Relaxed structures from a DFT study of the gas-phase ligand exchange Cu(Me-amd) + BH3 → CuH + BH2N(C(CH3)(NCH3))(CH3); Me-amd: N,N'-dimethylacetamidinate

They can include metastable forms and fragments. Learned potentials proposed many of the starting structures.

A free molecule (1 B, 4 C, 11 H and 2 N atoms, singlet), relaxed in ωB97X-D3(BJ):
18
pbc="F F F"
B 0.011 1.228 -1.18
H 1.044 1.786 -1.48
H -0.984 1.595 -1.766
N 0.145 -0.36 -1.07
C 0.031 -1.502 -1.934
H 0.784 -1.441 -2.735
H 0.202 -2.44 -1.383
H -0.965 -1.554 -2.408
C -0.025 -0.257 0.238
C -0.016 -1.322 1.289
H 0.903 -1.246 1.891
H -0.054 -2.323 0.839
H -0.876 -1.201 1.963
N -0.18 1.049 0.395
C -0.03 1.833 1.591
H -0.671 2.725 1.533
H 1.012 2.173 1.733
H -0.33 1.257 2.482

An intermediate (1 B, 4 C, 1 Cu, 12 H and 2 N atoms, singlet), relaxed in ωB97X-D3(BJ):
20
pbc="F F F"
Cu -2.371 -0.524 0.665
C -1.303 2.316 0.09
H -2.35 2.548 0.33
H -0.674 2.883 0.798
H -1.11 2.703 -0.927
N -1.107 0.878 0.191
C 0.069 0.338 -0.053
C 1.267 1.172 -0.448
H 1.648 0.857 -1.43
H 1.03 2.239 -0.5
H 2.084 1.036 0.276
N 0.239 -0.995 0.043
C 1.553 -1.563 -0.233
H 2.327 -1.186 0.457
H 1.889 -1.361 -1.265
H 1.491 -2.649 -0.107
B -0.905 -1.971 0.439
H -1.875 -1.91 -0.396
H -1.364 -1.698 1.604
H -0.538 -3.115 0.467

The reactants' complex (1 B, 4 C, 1 Cu, 12 H and 2 N atoms, singlet), relaxed in ωB97X-D3(BJ):
20
pbc="F F F"
Cu 1.393 -0.666 -0.829
C 0.961 2.592 -0.086
H 1.005 2.939 0.964
H 0.189 3.189 -0.606
H 1.927 2.841 -0.548
N 0.741 1.168 -0.198
C -0.339 0.568 0.268
C -1.485 1.252 0.968
H -1.608 0.835 1.979
H -2.423 1.064 0.423
H -1.334 2.335 1.049
N -0.333 -0.751 0.06
C -1.408 -1.62 0.473
H -2.368 -1.376 -0.022
H -1.159 -2.656 0.207
H -1.581 -1.594 1.566
B 1.833 -2.505 -1.349
H 2.178 -3.223 -0.455
H 2.588 -1.455 -1.578
H 1.222 -2.935 -2.285
